Relaxed structures from a DFT study of Te on P's site at the coherent twin boundary on (111) in InP (F-43m); a rotation twin

They can include metastable forms, forms that only their symmetry keeps from distorting, and reference structures, such as a clean host or a free molecule. Many lattices were held, and may come from another functional. Learned potentials proposed many of the starting structures, and made any amorphous part.

A periodic cell with the fault and a point defect at one site (120 In, 119 P and 1 Te atoms, charge +1), relaxed in r2SCAN:
240
Lattice="12.6145 -7.283 0 0 14.566 0 0 0 34.3467" pbc="T T T"
P 10.497 -3.631 2.54
P 6.326 3.652 2.54
P 2.104 10.906 2.54
P 6.307 -3.64 2.558
P 0.001 0 2.553
P 4.209 0 2.552
P 8.41 0.003 2.558
P 2.105 3.644 2.553
P 10.517 3.643 2.559
P 0.002 7.281 2.558
P 4.208 7.281 2.558
P 8.414 7.285 2.559
In 8.408 -4.854 3.407
In 12.597 -4.843 3.367
In 6.31 -1.213 3.408
In 10.512 -1.21 3.407
In 4.227 2.44 3.367
In 8.416 2.429 3.408
In 2.105 6.071 3.408
In 6.312 6.072 3.408
In 10.514 6.07 3.409
In 0.001 9.707 3.408
In 4.208 9.708 3.407
In 2.105 13.33 3.366
P 8.411 -4.85 5.988
P 12.582 -4.832 5.952
P 6.314 -1.213 5.993
P 10.511 -1.212 5.988
P 8.417 2.433 5.989
P 4.246 2.451 5.952
P 2.107 6.073 5.993
P 6.317 6.071 5.988
P 10.515 6.069 5.993
P 0.007 9.707 5.988
P 4.207 9.707 5.988
P 2.107 13.311 5.952
In 2.107 1.216 6.56
In 4.219 -2.435 6.843
In 6.324 1.212 6.844
In 10.517 1.215 6.846
In 12.61 4.848 6.844
In 0.002 4.87 6.843
In 4.212 4.869 6.844
In 6.312 8.498 6.846
In 10.504 8.494 6.844
In 8.415 -2.427 6.857
In 8.413 4.856 6.857
In 2.107 8.5 6.857
P 8.41 -2.424 9.441
P 12.603 -2.377 9.433
Te 2.106 1.215 9.439
P 6.361 1.204 9.434
P 10.516 1.215 9.43
P 12.585 4.818 9.434
P 4.225 4.905 9.434
P 8.418 4.859 9.442
P 2.107 8.493 9.442
P 6.311 8.497 9.43
P 10.466 8.488 9.433
P 4.243 12.101 9.433
In 6.317 -1.216 10.325
In 10.49 -1.189 10.313
In 8.446 2.439 10.313
In 12.61 2.394 10.313
In 2.106 6.077 10.325
In 6.337 6.093 10.313
In 10.51 6.067 10.325
In 4.217 9.677 10.312
In 8.38 9.722 10.312
In 12.384 -4.719 10.404
In 4.442 2.564 10.405
In 2.107 13.082 10.405
P 8.411 -4.854 12.883
P 12.601 -4.845 12.934
P 6.32 -1.219 12.888
P 10.513 -1.212 12.883
P 4.224 2.438 12.935
P 8.414 2.43 12.884
P 2.105 6.081 12.888
P 6.312 6.07 12.883
P 10.506 6.065 12.888
P 0.003 9.709 12.883
P 4.207 9.709 12.883
P 2.106 13.334 12.934
In 10.489 -3.626 13.783
In 4.227 -0.011 13.755
In 8.417 0.006 13.754
In 12.61 0.003 13.754
In 10.516 3.636 13.754
In 2.105 3.665 13.755
In 6.335 3.657 13.784
In 4.214 7.285 13.754
In 8.407 7.288 13.753
In 12.598 7.272 13.755
In 2.105 10.895 13.783
In 6.308 10.918 13.754
P 6.307 -3.642 16.321
P 10.506 -3.638 16.341
P 0 0 16.321
P 4.206 0 16.321
P 8.41 0.001 16.32
P 2.103 3.642 16.321
P 6.314 3.645 16.342
P 10.513 3.641 16.32
P 0 7.283 16.321
P 4.206 7.282 16.32
P 8.41 7.284 16.32
P 2.103 10.917 16.341
In 4.208 -2.429 17.185
In 8.402 -2.423 17.191
In 2.102 1.214 17.18
In 6.309 1.212 17.186
In 10.512 1.214 17.184
In 0.001 4.858 17.185
In 4.204 4.858 17.186
In 8.418 4.86 17.191
In 12.613 4.854 17.185
In 2.103 8.488 17.191
In 6.308 8.496 17.184
In 10.51 8.495 17.185
P 2.1 1.213 19.748
P 4.204 -2.428 19.752
P 8.406 -2.427 19.756
P 6.305 1.212 19.752
P 10.51 1.213 19.751
P -0.001 4.855 19.752
P 4.202 4.855 19.752
P 8.41 4.856 19.756
P 12.612 4.855 19.752
P 2.101 8.493 19.756
P 6.305 8.496 19.751
P 10.51 8.495 19.752
In 12.613 -4.856 20.608
In 6.304 -1.214 20.614
In 10.51 -1.215 20.609
In 4.202 2.427 20.608
In 8.408 2.427 20.609
In 12.612 2.427 20.609
In 2.1 6.067 20.614
In 6.305 6.069 20.609
In 10.511 6.069 20.614
In 4.203 9.71 20.609
In 8.408 9.71 20.609
In 2.1 13.352 20.608
P 12.611 -4.857 23.177
P 6.303 -1.215 23.181
P 10.509 -1.215 23.178
P 4.201 2.426 23.177
P 8.406 2.426 23.178
P 12.611 2.426 23.178
P 2.099 6.067 23.182
P 6.303 6.067 23.178
P 10.509 6.068 23.182
P 4.201 9.709 23.178
P 8.406 9.709 23.178
P 2.099 13.351 23.177
In 10.509 -3.643 24.038
In 4.2 -0.001 24.039
In 8.406 -0.001 24.038
In 12.61 -0.001 24.039
In 2.098 3.639 24.039
In 6.303 3.64 24.038
In 10.508 3.639 24.039
In 4.202 7.282 24.039
In 8.405 7.282 24.039
In 12.612 7.282 24.039
In 2.099 10.923 24.038
In 6.303 10.922 24.039
P 10.508 -3.643 26.617
P 4.2 -0.001 26.617
P 8.406 -0.001 26.617
P 12.61 -0.001 26.617
P 2.098 3.639 26.617
P 6.303 3.64 26.617
P 10.508 3.639 26.617
P 4.201 7.281 26.617
P 8.405 7.281 26.617
P 12.611 7.282 26.617
P 2.098 10.923 26.617
P 6.303 10.922 26.617
In 12.61 -4.857 27.469
In 6.303 -1.215 27.466
In 10.508 -1.215 27.469
In 4.201 2.426 27.469
In 8.406 2.426 27.469
In 12.611 2.426 27.469
In 2.099 6.067 27.466
In 6.304 6.068 27.469
In 10.509 6.068 27.466
In 4.201 9.709 27.469
In 8.406 9.709 27.469
In 2.098 13.35 27.469
P 12.611 -4.857 30.044
P 6.303 -1.214 30.04
P 10.508 -1.215 30.043
P 4.202 2.426 30.044
P 8.407 2.427 30.044
P 12.611 2.426 30.044
P 2.1 6.066 30.04
P 6.305 6.068 30.044
P 10.51 6.069 30.04
P 4.202 9.709 30.044
P 8.406 9.71 30.044
P 2.099 13.351 30.044
In 8.404 -2.427 30.891
In 12.612 -2.428 30.892
In 2.1 1.213 30.894
In 6.305 1.213 30.893
In 10.509 1.213 30.896
In 4.202 4.855 30.893
In 8.409 4.855 30.892
In 12.611 4.854 30.893
In 2.1 8.493 30.891
In 6.305 8.496 30.896
In 10.509 8.495 30.893
In 4.203 12.137 30.892
P 10.51 -6.069 33.47
P 8.403 -2.424 33.468
P 12.613 -2.427 33.47
P 2.102 1.214 33.473
P 6.308 1.214 33.47
P 10.512 1.214 33.475
P 4.205 4.856 33.47
P 8.415 4.858 33.469
P 2.102 8.49 33.468
P 6.307 8.496 33.475
P -0.001 12.137 33.471
P 4.205 12.137 33.47
In 6.306 -3.642 34.323
In 10.506 -3.638 34.309
In 4.206 -0.001 34.317
In 8.409 0.001 34.324
In 2.102 3.643 34.317
In 6.313 3.645 34.309
In 10.513 3.641 34.325
In -0.001 7.282 34.324
In 4.205 7.282 34.324
In 8.41 7.284 34.324
In 12.613 7.282 34.318
In 2.102 10.918 34.309

A periodic cell with the fault and a point defect at one site (120 In, 119 P and 1 Te atoms, charge +1), relaxed in r2SCAN:
240
Lattice="12.6145 -7.283 0 0 14.566 0 0 0 34.3467" pbc="T T T"
P 4.205 -0.045 2.52
P 2.063 3.666 2.52
P 6.347 3.666 2.52
P 6.307 -3.64 2.555
P 10.512 -3.639 2.555
P 8.422 -0.005 2.553
P 10.512 3.643 2.555
P 0 7.284 2.555
P 4.205 7.298 2.553
P 8.41 7.284 2.555
P 12.603 7.278 2.553
P 2.103 10.926 2.556
In 4.205 2.429 3.113
In 8.41 -4.854 3.406
In 12.603 -4.87 3.406
In 6.328 -1.215 3.406
In 10.522 -1.218 3.422
In 8.422 2.413 3.406
In 2.11 6.089 3.405
In 6.3 6.089 3.406
In 10.503 6.065 3.422
In 0 9.712 3.406
In 4.205 9.723 3.422
In 2.083 13.351 3.406
P 8.411 -4.854 5.982
P 12.565 -4.841 5.988
P 6.322 -1.263 5.988
P 10.518 -1.216 5.999
Te 4.205 2.429 5.985
P 8.461 2.441 5.988
P 2.066 6.108 5.988
P 6.344 6.107 5.988
P 10.507 6.067 5.999
P 0.001 9.712 5.982
P 4.205 9.717 6
P 2.089 13.303 5.988
In 8.435 -2.451 6.872
In 12.609 -2.423 6.894
In 10.547 1.206 6.872
In 12.591 4.832 6.872
In 8.416 4.86 6.894
In 2.094 8.531 6.872
In 6.318 8.531 6.872
In 10.48 8.489 6.872
In 4.206 12.132 6.893
In 1.87 1.08 6.96
In 6.54 1.08 6.959
In 4.205 5.126 6.96
P 8.415 -2.431 9.449
P 10.518 1.211 9.449
P 12.61 4.852 9.449
P 2.103 8.503 9.449
P 6.308 8.503 9.449
P 10.508 8.494 9.449
P 4.205 -2.425 9.464
P 2.08 1.201 9.497
P 6.331 1.2 9.497
P 0.003 4.854 9.464
P 4.205 4.882 9.497
P 8.408 4.854 9.464
In 8.41 -4.856 10.32
In 12.59 -4.851 10.341
In 6.315 -1.238 10.34
In 10.511 -1.213 10.32
In 4.205 2.428 10.294
In 8.435 2.432 10.34
In 2.086 6.088 10.34
In 6.324 6.088 10.34
In 10.514 6.07 10.32
In 0.001 9.711 10.32
In 4.205 9.709 10.32
In 2.095 13.328 10.341
P 8.411 -4.856 12.887
P 12.61 -4.855 12.901
P 6.31 -1.22 12.901
P 10.513 -1.214 12.887
P 4.206 2.427 12.865
P 8.416 2.428 12.901
P 2.1 6.073 12.901
P 6.312 6.074 12.901
P 10.513 6.069 12.887
P 0.001 9.71 12.887
P 4.206 9.71 12.887
P 2.101 13.346 12.901
In 4.206 0.001 13.745
In 2.105 3.64 13.745
In 6.307 3.64 13.744
In 10.507 -3.639 13.756
In 8.413 -0.002 13.755
In 12.609 0.003 13.757
In 10.519 3.644 13.756
In 4.205 7.286 13.755
In 8.416 7.286 13.756
In 12.612 7.281 13.755
In 2.103 10.917 13.756
In 6.308 10.917 13.756
P 10.511 -3.642 16.323
P 0 -0.001 16.322
P 4.206 0.002 16.314
P 8.411 -0.001 16.322
P 2.105 3.639 16.314
P 6.306 3.639 16.313
P 10.514 3.641 16.323
P -0.001 7.283 16.323
P 4.205 7.283 16.322
P 8.411 7.283 16.323
P 2.103 10.922 16.323
P 6.308 10.922 16.323
In 10.513 -6.07 17.181
In 4.205 -2.427 17.175
In 8.409 -2.428 17.181
In 2.103 1.213 17.177
In 6.307 1.213 17.177
In 10.512 1.214 17.181
In 0.002 4.853 17.175
In 4.206 4.854 17.176
In 8.408 4.853 17.175
In 2.103 8.495 17.181
In 6.308 8.495 17.181
In 0.001 12.137 17.181
P 4.205 -2.427 19.745
P 2.103 1.213 19.747
P 6.307 1.213 19.747
P 0.001 4.854 19.745
P 4.205 4.854 19.747
P 8.409 4.854 19.745
P 10.512 -6.07 19.75
P 8.41 -2.428 19.75
P 10.512 1.213 19.75
P 2.103 8.496 19.75
P 6.307 8.496 19.75
P 0 12.138 19.75
In 8.41 -4.856 20.605
In 2.103 -1.214 20.603
In 6.307 -1.214 20.603
In 10.513 -1.216 20.603
In 0.001 2.427 20.603
In 4.205 2.427 20.603
In 8.409 2.427 20.603
In 2.103 6.067 20.603
In 6.307 6.068 20.603
In 10.511 6.067 20.603
In 0 9.71 20.605
In 4.205 9.711 20.603
P 8.409 -4.856 23.176
P 2.103 -1.215 23.175
P 6.306 -1.214 23.175
P 10.512 -1.215 23.175
P 0 2.428 23.175
P 4.204 2.427 23.175
P 8.409 2.428 23.175
P 2.102 6.068 23.175
P 6.307 6.068 23.175
P 10.511 6.068 23.175
P -0.001 9.71 23.176
P 4.204 9.711 23.175
In 6.307 -3.642 24.033
In 10.511 -3.643 24.033
In -0.001 -0.001 24.029
In 4.204 0 24.033
In 8.409 -0.001 24.03
In 2.102 3.641 24.033
In 6.306 3.641 24.033
In 10.511 3.641 24.033
In 0 7.282 24.032
In 4.204 7.282 24.03
In 8.409 7.282 24.033
In 2.102 10.924 24.033
P 6.307 -3.642 26.614
P 10.511 -3.641 26.614
P 0.001 0.001 26.61
P 4.204 0 26.614
P 8.408 0.001 26.61
P 2.102 3.641 26.614
P 6.306 3.641 26.615
P 10.512 3.642 26.614
P -0.001 7.283 26.613
P 4.204 7.281 26.61
P 8.409 7.283 26.614
P 2.102 10.924 26.614
In 8.409 -4.855 27.463
In 2.101 -1.214 27.461
In 6.307 -1.214 27.461
In 10.509 -1.212 27.459
In -0.001 2.427 27.461
In 4.204 2.428 27.464
In 8.41 2.427 27.461
In 2.102 6.07 27.461
In 6.307 6.07 27.461
In 10.514 6.071 27.459
In -0.001 9.711 27.463
In 4.204 9.708 27.459
P 8.409 -4.855 30.04
P 12.613 -4.854 30.038
P 2.102 -1.214 30.038
P 6.307 -1.214 30.038
P 10.505 -1.21 30.035
P 4.204 2.428 30.041
P 8.41 2.428 30.038
P 2.101 6.07 30.038
P 6.307 6.07 30.038
P 10.517 6.073 30.035
P -0.001 9.712 30.041
P 4.204 9.704 30.035
In 10.512 -6.067 30.89
In 8.408 -2.428 30.89
In 12.608 -2.423 30.875
In 2.1 1.214 30.886
In 6.308 1.214 30.885
In 10.512 1.216 30.89
In 4.204 4.858 30.885
In 8.415 4.859 30.875
In 2.101 8.497 30.89
In 6.308 8.497 30.89
In 0.001 12.139 30.89
In 4.204 12.132 30.875
P 10.512 -6.065 33.47
P 8.407 -2.427 33.47
P 12.598 -2.417 33.452
P 2.101 1.214 33.467
P 6.308 1.214 33.467
P 10.511 1.217 33.47
P 4.205 4.858 33.467
P 8.426 4.866 33.452
P 2.101 8.497 33.47
P 6.309 8.497 33.47
P 0.002 12.139 33.47
P 4.205 12.12 33.452
In 12.612 -7.283 34.316
In 6.308 -3.643 34.321
In 10.509 -3.639 34.321
In 4.205 -0.022 34.281
In 8.412 0 34.316
In 12.613 0.004 34.321
In 10.515 3.644 34.321
In 2.082 3.655 34.282
In 6.328 3.655 34.281
In 4.205 7.287 34.316
In 8.412 7.287 34.321
In 2.102 10.923 34.321

A periodic cell with the fault and a point defect at one site (120 In, 119 P and 1 Te atoms, charge +1), relaxed in r2SCAN:
240
Lattice="12.6145 -7.283 0 0 14.566 0 0 0 34.3467" pbc="T T T"
P 10.508 -3.639 2.556
P 0 0 2.557
P 4.204 0.002 2.561
P 8.408 0 2.557
P 12.61 0.002 2.556
P 2.103 3.641 2.561
P 6.305 3.641 2.561
P 10.515 3.644 2.556
P 4.204 7.283 2.557
P 8.413 7.285 2.556
P 2.102 10.92 2.556
P 6.307 10.92 2.556
In 8.409 -4.855 3.41
In 12.61 -4.853 3.399
In 6.307 -1.219 3.4
In 10.51 -1.213 3.408
In 4.204 2.428 3.416
In 8.413 2.43 3.4
In 2.098 6.072 3.4
In 6.311 6.072 3.4
In 10.513 6.07 3.408
In -0.001 9.711 3.41
In 4.204 9.709 3.408
In 2.102 13.348 3.4
P 8.409 -4.856 5.99
P 12.602 -4.85 5.977
P 6.308 -1.226 5.978
P 10.509 -1.213 5.988
P 4.204 2.428 6.002
P 8.42 2.432 5.978
P 2.092 6.077 5.978
P 6.316 6.077 5.978
P 10.513 6.07 5.988
P -0.001 9.711 5.99
P 4.204 9.708 5.988
P 2.1 13.34 5.978
In 8.411 -2.43 6.844
In 12.611 -2.426 6.837
In 2.081 1.202 6.807
In 6.327 1.202 6.807
In 10.514 1.213 6.844
In 4.204 4.879 6.807
In 8.412 4.857 6.837
In 12.612 4.854 6.844
In 2.102 8.5 6.844
In 6.307 8.5 6.844
In 10.509 8.496 6.844
In 4.204 12.136 6.837
P 10.511 -6.069 9.432
P 8.409 -2.428 9.432
P 12.603 -2.422 9.427
P 2.061 1.191 9.399
P 6.348 1.19 9.4
P 10.512 1.215 9.432
P 4.204 4.903 9.4
P 8.42 4.861 9.427
P 2.102 8.496 9.432
P 6.308 8.496 9.432
P 0 12.138 9.432
P 4.204 12.125 9.427
In 4.204 2.428 9.984
In 8.409 -4.855 10.283
In 12.601 -4.839 10.282
In 6.298 -1.233 10.281
In 10.502 -1.208 10.293
In 8.421 2.444 10.281
In 2.081 6.071 10.281
In 6.327 6.071 10.281
In 10.521 6.074 10.293
In 0 9.71 10.283
In 4.205 9.7 10.293
In 2.11 13.334 10.281
P 8.41 -4.856 12.859
P 12.565 -4.866 12.864
P 6.342 -1.252 12.863
P 10.508 -1.212 12.87
Te 4.205 2.427 12.861
P 8.461 2.417 12.863
P 2.086 6.118 12.863
P 6.324 6.118 12.863
P 10.517 6.071 12.87
P 0.001 9.71 12.86
P 4.205 9.705 12.87
P 2.068 13.314 12.863
In 10.479 -3.631 13.744
In 12.588 0.023 13.744
In 10.546 3.652 13.744
In 8.436 7.306 13.744
In 2.095 10.89 13.744
In 6.315 10.89 13.744
In 4.205 -0.268 13.834
In 8.416 -0.004 13.755
In 1.873 3.774 13.834
In 6.539 3.775 13.834
In 4.205 7.29 13.755
In 12.608 7.279 13.756
P 10.511 -3.64 16.315
P 8.42 -0.006 16.319
P 10.515 3.643 16.315
P -0.001 7.283 16.315
P 4.206 7.293 16.319
P 8.413 7.283 16.315
P 12.607 7.277 16.32
P 2.104 10.921 16.315
P 6.307 10.922 16.315
P 4.206 -0.019 16.365
P 2.088 3.65 16.365
P 6.325 3.65 16.365
In 10.509 -6.065 17.185
In 8.408 -2.435 17.185
In 12.59 -2.414 17.214
In 2.085 1.202 17.187
In 6.328 1.202 17.187
In 10.518 1.218 17.185
In 4.206 4.876 17.187
In 8.437 4.869 17.214
In 2.097 8.497 17.185
In 6.315 8.498 17.185
In 0.003 12.131 17.186
In 4.206 12.109 17.214
P 10.514 -6.069 19.753
P 8.41 -2.429 19.752
P 12.609 -2.425 19.773
P 2.103 1.213 19.753
P 6.309 1.213 19.753
P 10.514 1.214 19.753
P 4.207 4.855 19.753
P 8.418 4.859 19.773
P 2.103 8.495 19.752
P 6.31 8.496 19.752
P 0.002 12.137 19.753
P 4.206 12.13 19.773
In 8.411 -4.856 20.616
In 6.311 -1.215 20.618
In 10.505 -1.21 20.623
In 0 2.425 20.618
In 4.206 2.427 20.613
In 8.413 2.425 20.618
In 2.104 6.071 20.618
In 6.308 6.071 20.618
In 10.522 6.073 20.624
In 0.001 9.71 20.616
In 4.206 9.7 20.623
In 2.102 13.351 20.618
P 8.411 -4.856 23.183
P 2.103 -1.214 23.185
P 6.309 -1.214 23.184
P 10.511 -1.213 23.189
P 0.002 2.426 23.185
P 4.206 2.427 23.18
P 8.411 2.426 23.185
P 2.105 6.069 23.184
P 6.308 6.069 23.184
P 10.516 6.07 23.189
P 0.001 9.71 23.183
P 4.206 9.707 23.189
In 6.308 -3.642 24.046
In 10.513 -3.643 24.048
In 4.206 0 24.046
In 2.104 3.641 24.046
In 6.308 3.641 24.045
In 10.513 3.64 24.048
In 0.001 7.282 24.046
In 8.411 7.282 24.048
In 2.103 10.924 24.048
In 0.003 0 24.053
In 8.409 0 24.052
In 4.206 7.281 24.052
P 6.308 -3.642 26.623
P 10.513 -3.642 26.624
P 0.001 0 26.628
P 4.206 0 26.623
P 8.41 0 26.627
P 2.104 3.641 26.623
P 6.308 3.641 26.622
P 10.513 3.641 26.624
P 0.001 7.282 26.623
P 4.206 7.282 26.627
P 8.41 7.282 26.624
P 2.103 10.924 26.624
In 8.41 -4.856 27.477
In 2.105 -1.214 27.479
In 6.307 -1.214 27.478
In 10.514 -1.214 27.478
In 0.002 2.428 27.479
In 4.206 2.427 27.478
In 8.41 2.428 27.478
In 2.103 6.068 27.478
In 6.308 6.068 27.478
In 10.513 6.068 27.478
In 0.001 9.71 27.477
In 4.206 9.711 27.478
P 8.41 -4.856 30.049
P 6.307 -1.214 30.05
P 10.513 -1.214 30.05
P 4.205 2.427 30.05
P 8.409 2.428 30.05
P 2.102 6.068 30.05
P 6.307 6.068 30.05
P 0 9.71 30.049
P 4.205 9.711 30.05
P 2.103 -1.214 30.05
P 0.001 2.428 30.05
P 10.512 6.068 30.05
In 10.512 -6.069 30.901
In 4.205 -2.428 30.905
In 8.41 -2.428 30.901
In 2.103 1.214 30.903
In 6.307 1.214 30.903
In 10.512 1.214 30.901
In 0 4.855 30.904
In 4.205 4.855 30.903
In 8.41 4.855 30.904
In 2.103 8.496 30.901
In 6.307 8.496 30.901
In 0.001 12.138 30.901
P 10.512 -6.068 33.476
P 4.204 -2.427 33.479
P 8.408 -2.428 33.476
P 2.102 1.214 33.478
P 6.307 1.214 33.478
P 10.511 1.215 33.476
P 0 4.855 33.479
P 4.204 4.855 33.478
P 8.409 4.855 33.479
P 2.102 8.496 33.476
P 6.307 8.495 33.476
P 0.001 12.138 33.476
In 10.51 -3.641 34.326
In 0 0 34.327
In 4.205 0.001 34.33
In 8.41 0 34.327
In 12.613 0.001 34.325
In 2.103 3.641 34.33
In 6.306 3.641 34.329
In 10.513 3.642 34.326
In 4.205 7.283 34.327
In 8.411 7.284 34.326
In 2.102 10.923 34.326
In 6.307 10.922 34.326

A periodic cell with the fault and a point defect at one site (120 In, 119 P and 1 Te atoms, charge +1), relaxed in r2SCAN:
240
Lattice="12.6145 -7.283 0 0 14.566 0 0 0 34.3467" pbc="T T T"
P 6.313 -3.643 2.563
P 10.478 -3.602 2.556
Te 0.001 0.002 2.561
P 4.256 0.012 2.556
P 8.411 0.001 2.552
P 6.304 3.64 2.563
P 10.498 3.593 2.555
P 2.138 3.681 2.556
P 0.001 7.288 2.563
P 4.206 7.284 2.552
P 8.36 7.295 2.555
P 2.119 10.876 2.556
In 8.403 -4.85 3.45
In 6.342 -1.223 3.437
In 10.505 -1.179 3.437
In 4.213 2.432 3.45
In 8.385 2.406 3.437
In 2.112 6.104 3.437
In 6.276 6.06 3.437
In 0.001 9.703 3.45
In 4.232 9.689 3.437
In 2.337 -1.348 3.527
In 0.001 2.7 3.529
In 10.281 5.936 3.527
P 8.402 -4.85 6.013
P 6.31 -1.215 6.007
P 10.514 -1.211 6.007
P 4.214 2.433 6.013
P 8.408 2.427 6.007
P 2.102 6.072 6.007
P 6.306 6.068 6.007
P 0.001 9.701 6.013
P 4.208 9.711 6.007
P 2.12 -1.223 6.057
P 0.001 2.447 6.058
P 10.496 6.06 6.057
In 10.494 -6.058 6.883
In 4.232 -2.442 6.912
In 8.413 -2.42 6.882
In 2.122 1.225 6.883
In 6.313 1.209 6.882
In 10.506 1.213 6.882
In 8.385 4.841 6.911
In 0.001 4.885 6.912
In 4.203 4.863 6.882
In 2.111 8.496 6.882
In 6.303 8.492 6.882
In 0.001 12.117 6.883
P 10.513 -6.07 9.455
P 4.213 -2.432 9.476
P 8.413 -2.428 9.456
P 2.102 1.213 9.454
P 6.306 1.211 9.455
P 10.511 1.216 9.456
P 0 4.864 9.477
P 4.202 4.855 9.456
P 8.403 4.851 9.476
P 2.104 8.499 9.456
P 6.309 8.494 9.456
P 0 12.138 9.454
In 8.41 -4.855 10.316
In 2.104 -1.215 10.316
In 6.315 -1.213 10.324
In 10.508 -1.208 10.324
In 0 2.428 10.316
In 4.205 2.427 10.316
In 8.407 2.42 10.324
In 2.107 6.075 10.324
In 6.3 6.07 10.324
In 10.511 6.068 10.316
In 0 9.71 10.317
In 4.208 9.703 10.324
P 8.41 -4.856 12.884
P 2.102 -1.214 12.884
P 6.309 -1.214 12.89
P 10.511 -1.213 12.89
P 0 2.427 12.884
P 4.204 2.427 12.884
P 8.409 2.425 12.89
P 2.104 6.07 12.89
P 6.305 6.069 12.89
P 10.513 6.069 12.883
P 0 9.711 12.884
P 4.205 9.708 12.89
In 6.308 -3.643 13.744
In 10.512 -3.642 13.743
In 0 -0.001 13.743
In 4.204 -0.001 13.743
In 2.102 3.641 13.743
In 6.306 3.64 13.744
In 10.512 3.641 13.743
In 0 7.283 13.745
In 8.41 7.282 13.743
In 2.102 10.924 13.743
In 8.41 -0.001 13.752
In 4.205 7.282 13.752
P 6.308 -3.643 16.314
P 10.512 -3.643 16.314
P 0 -0.001 16.313
P 4.204 -0.001 16.313
P 8.409 -0.001 16.32
P 2.102 3.64 16.314
P 6.307 3.64 16.314
P 10.512 3.641 16.314
P 0 7.283 16.315
P 4.205 7.282 16.32
P 8.41 7.282 16.313
P 2.102 10.924 16.314
In 10.512 -6.07 17.17
In 4.205 -2.429 17.169
In 8.41 -2.43 17.171
In 2.102 1.213 17.17
In 6.306 1.213 17.171
In 10.513 1.214 17.171
In 0 4.855 17.17
In 4.204 4.853 17.171
In 8.409 4.854 17.169
In 2.101 8.497 17.171
In 6.308 8.496 17.171
In 0 12.138 17.17
P 10.512 -6.07 19.743
P 4.205 -2.428 19.742
P 8.409 -2.429 19.743
P 2.102 1.213 19.743
P 6.306 1.213 19.743
P 10.513 1.214 19.743
P 0 4.855 19.742
P 4.205 4.854 19.743
P 8.409 4.855 19.742
P 2.101 8.497 19.743
P 6.308 8.496 19.743
P 0 12.138 19.743
In 8.41 -4.856 20.597
In 2.102 -1.215 20.595
In 6.307 -1.214 20.594
In 10.511 -1.215 20.594
In 0 2.427 20.595
In 4.204 2.427 20.597
In 8.409 2.427 20.594
In 2.102 6.068 20.594
In 6.307 6.069 20.594
In 10.512 6.068 20.595
In 0 9.71 20.597
In 4.204 9.709 20.594
P 8.409 -4.855 23.171
P 2.102 -1.214 23.17
P 6.307 -1.213 23.168
P 10.511 -1.215 23.168
P 0 2.427 23.17
P 4.205 2.428 23.171
P 8.41 2.427 23.168
P 2.103 6.068 23.168
P 6.307 6.07 23.168
P 10.512 6.069 23.17
P 0 9.71 23.171
P 4.204 9.71 23.168
In 6.305 -3.641 24.021
In 10.512 -3.641 24.024
In 0 0 24.025
In 4.205 -0.001 24.024
In 8.409 0 24.025
In 2.102 3.642 24.024
In 6.309 3.642 24.021
In 10.511 3.641 24.024
In 0 7.28 24.021
In 4.205 7.283 24.025
In 8.409 7.282 24.024
In 2.103 10.924 24.024
P 6.302 -3.638 26.604
P 10.512 -3.641 26.608
P 0.001 0.001 26.609
P 4.206 0.001 26.607
P 8.41 0.001 26.609
P 2.103 3.642 26.607
P 6.314 3.645 26.604
P 10.512 3.641 26.607
P 0 7.277 26.604
P 4.205 7.284 26.609
P 8.409 7.284 26.608
P 2.103 10.924 26.607
In 8.404 -4.851 27.444
In 4.212 2.432 27.444
In 0.001 9.704 27.443
In 2.104 -1.214 27.453
In 6.308 -1.212 27.457
In 10.512 -1.214 27.457
In 0.001 2.43 27.453
In 8.411 2.428 27.457
In 2.104 6.069 27.457
In 6.308 6.071 27.457
In 10.512 6.069 27.453
In 4.204 9.711 27.457
P 8.394 -4.845 30.02
P 2.104 -1.213 30.034
P 6.308 -1.21 30.037
P 10.511 -1.214 30.037
P 0.001 2.43 30.034
P 4.222 2.439 30.02
P 8.413 2.428 30.036
P 2.105 6.069 30.037
P 6.308 6.073 30.037
P 10.512 6.07 30.034
P 0.001 9.693 30.02
P 4.203 9.711 30.037
In 10.493 -6.056 30.85
In 0.001 12.117 30.85
In 4.208 -2.427 30.881
In 8.409 -2.424 30.888
In 2.123 1.227 30.85
In 6.311 1.216 30.888
In 10.512 1.212 30.887
In 0.001 4.859 30.881
In 4.207 4.859 30.888
In 8.409 4.856 30.881
In 2.104 8.495 30.888
In 6.305 8.499 30.887
P 10.474 -6.045 33.436
P 2.142 1.238 33.436
P 0.001 12.095 33.436
P 4.217 -2.432 33.465
P 8.411 -2.426 33.469
P 6.308 1.215 33.469
P 10.513 1.215 33.469
P 0.001 4.87 33.465
P 4.205 4.857 33.469
P 8.399 4.85 33.464
P 2.103 8.499 33.469
P 6.308 8.498 33.469
In 0.001 0.001 34.034
In 6.317 -3.645 34.332
In 10.522 -3.621 34.32
In 4.218 -0.015 34.319
In 8.411 0.001 34.322
In 6.299 3.638 34.332
In 10.493 3.641 34.319
In 2.095 3.662 34.32
In 0.001 7.295 34.333
In 4.206 7.284 34.322
In 8.398 7.268 34.319
In 2.124 10.924 34.319
